Relaxed structures from a DFT study of gaseous PHMe; name: hydrido(methyl)phosphorus

They can include metastable forms and fragments. An ion may have rearranged or come apart. Learned potentials proposed many of the starting structures.

The neutral form of PHMe (1 C, 4 H and 1 P atoms, doublet), relaxed in ωB97X-D3(BJ):
6
pbc="F F F"
P -0.608 0.183 -1.265
H -1.733 0.676 -0.55
C 0.423 -0.161 0.223
H 1.387 -0.568 -0.085
H -0.068 -0.883 0.88
H 0.598 0.753 0.797

The cation of PHMe (1 C, 4 H and 1 P atoms, charge +1, singlet), relaxed in ωB97X-D3(BJ):
6
pbc="F F F"
P -0.673 -0.068 -1.146
H -1.617 0.809 -0.546
C 0.472 -0.086 0.175
H 1.435 -0.538 -0.06
H -0.128 -0.883 0.722
H 0.511 0.765 0.855

The anion of PHMe (1 C, 4 H and 1 P atoms, charge -1, singlet), relaxed in ωB97X-D3(BJ):
6
pbc="F F F"
P -0.621 0.186 -1.304
H -1.765 0.688 -0.604
C 0.413 -0.156 0.244
H 1.372 -0.574 -0.084
H -0.04 -0.89 0.922
H 0.641 0.746 0.827
